Relaxed structures from a DFT study of C on Si's site next to Sn on Si's site in SiO2 (P3221)

They can include metastable forms, forms that only their symmetry keeps from distorting, and reference structures, such as a clean host or a free molecule. Many lattices were held, and may come from another functional. Learned potentials proposed many of the starting structures, and made any amorphous part.

A supercell with the defect (1 C, 96 O, 46 Si and 1 Sn atoms, charge +1, net moment 1 μB), relaxed in HSE06:
144
Lattice="-12.2981 4.2602 0 -2.4596 -12.7805 0 7.3788 4.2602 10.8321" pbc="T T T"
Si -10.983 -1.997 0.004
Si -8.53 2.255 0.012
Si -3.678 -6.107 0.079
O -4.531 -10.34 0.573
C -13.495 -5.825 0.622
O -4.635 -1.756 0.645
O -12.003 2.451 0.639
O -7.059 2.479 0.631
O -2.182 -6.008 0.669
O -9.534 -1.764 0.654
O -7.207 -5.979 0.754
O -12.233 -5.935 0.769
O -9.754 -6.728 0.974
O -2.178 -2.56 1.119
O -7.081 -2.53 1.147
O -4.572 1.748 1.13
O -4.67 -6.581 1.249
O -12.013 -2.467 1.155
O -9.526 1.774 1.185
O -1.985 -10.874 1.271
Si -3.594 -10.724 1.812
Si -11.072 -6.541 1.838
Si -1.156 -6.481 1.824
Si -8.524 -2.268 1.808
Si -3.612 -2.254 1.788
Si -10.995 1.978 1.81
Si -6.035 1.986 1.782
Si -6.143 -6.435 1.872
O -11.575 -7.924 2.441
O -1.508 0.641 2.442
O -6.586 -7.862 2.461
O -1.628 -7.886 2.469
O -9.072 -3.642 2.454
O -4.155 -3.595 2.495
O -11.495 0.593 2.455
O -6.556 0.623 2.464
O -3.555 -9.57 2.913
O -3.45 -1.087 2.894
O -5.965 3.121 2.927
O -10.943 -5.415 2.958
O -1.098 -5.376 2.99
O -6.085 -5.332 3.043
O 1.341 -1.162 2.977
O -8.431 -1.145 2.961
Si -7.522 -8.511 3.598
Si -2.594 -8.474 3.622
Si -10.005 -4.265 3.608
Si -0.131 -4.257 3.63
Si -5.099 -4.213 3.65
Si -7.516 0.008 3.61
Si -2.511 0.021 3.575
Si -10.019 4.224 3.635
O -8.493 -7.394 4.237
O -3.513 -7.316 4.23
O -10.986 -3.153 4.227
O -8.473 1.141 4.244
O -3.424 1.204 4.172
O -6.034 -3.07 4.283
O -1.039 -3.104 4.284
O 1.359 1.123 4.267
O -4.108 3.671 4.747
O -1.701 -9.162 4.767
O -9.086 -4.901 4.766
O 0.801 -4.9 4.778
O -4.164 -4.845 4.806
O -6.612 -0.587 4.81
O -1.62 -0.604 4.759
O -9.05 3.624 4.774
Si -8.563 -6.283 5.41
Si 1.274 -6.304 5.4
Si -3.624 -6.231 5.418
Si -1.12 -1.978 5.435
Si -8.521 2.243 5.421
Si 1.294 2.249 5.427
Si -3.542 2.298 5.357
Si -6.098 -1.968 5.451
O -9.547 -1.878 6.018
O 2.756 2.499 6.048
O -2.1 2.569 6.016
O -7.108 -6.043 6.056
O -2.188 -5.987 6.099
O -4.635 -1.745 6.081
O 0.323 -1.731 6.108
O -7.054 2.451 6.057
O -4.639 -6.811 6.527
O -4.543 1.768 6.5
O 0.268 -6.783 6.563
O -7.09 -2.494 6.619
O -2.156 -2.462 6.575
O 2.786 -2.5 6.604
O 0.307 1.757 6.6
O -7.104 5.982 6.565
Si -6.09 -6.593 7.178
Si -1.171 -6.519 7.234
Si -8.595 -2.452 7.183
Si -3.611 -2.24 7.218
Si -5.993 1.949 7.165
Si -1.157 2.03 7.211
Si 3.737 1.95 7.208
Si 1.329 -2.255 7.257
O -9.1 -3.88 7.73
O -6.378 0.489 7.758
O 3.2 0.557 7.808
O -1.746 0.655 7.806
O -4.16 4.805 7.801
O -1.695 -7.898 7.875
O 0.812 -3.657 7.857
O -4.122 -3.636 7.863
O -5.961 -5.509 8.372
O -1.062 -5.41 8.4
O -3.561 -1.148 8.402
O -5.966 3.013 8.382
O 3.784 3.005 8.431
O -1.096 3.12 8.397
O 3.606 -5.745 8.481
O 1.391 -1.178 8.461
Si 2.307 -8.634 8.994
Si -5.041 -4.346 8.97
Si -0.102 -4.282 9.028
Si -2.619 0.016 8.997
Si 2.29 0.031 9.034
Si -5.058 4.199 8.996
Si -0.166 4.266 9.041
Sn -7.585 -0.094 9.101
O -6.058 -3.122 9.463
O 1.423 -7.45 9.64
O 1.345 1.195 9.619
O -5.998 5.334 9.643
O -1.021 -3.145 9.698
O 3.623 -2.953 9.737
O -3.56 1.115 9.7
O -1.108 5.413 9.669
O -1.629 -0.605 10.106
O 5.74 3.578 10.15
O -4.159 -4.879 10.205
O 0.864 -4.925 10.152
O -4.097 3.635 10.161
O 0.759 3.666 10.219
O 3.238 -0.453 10.257
O -6.54 -0.636 10.71
Si 1.353 -6.319 10.783
Si -1.198 -1.987 10.797
Si 6.228 2.188 10.807
Si 1.29 2.27 10.825
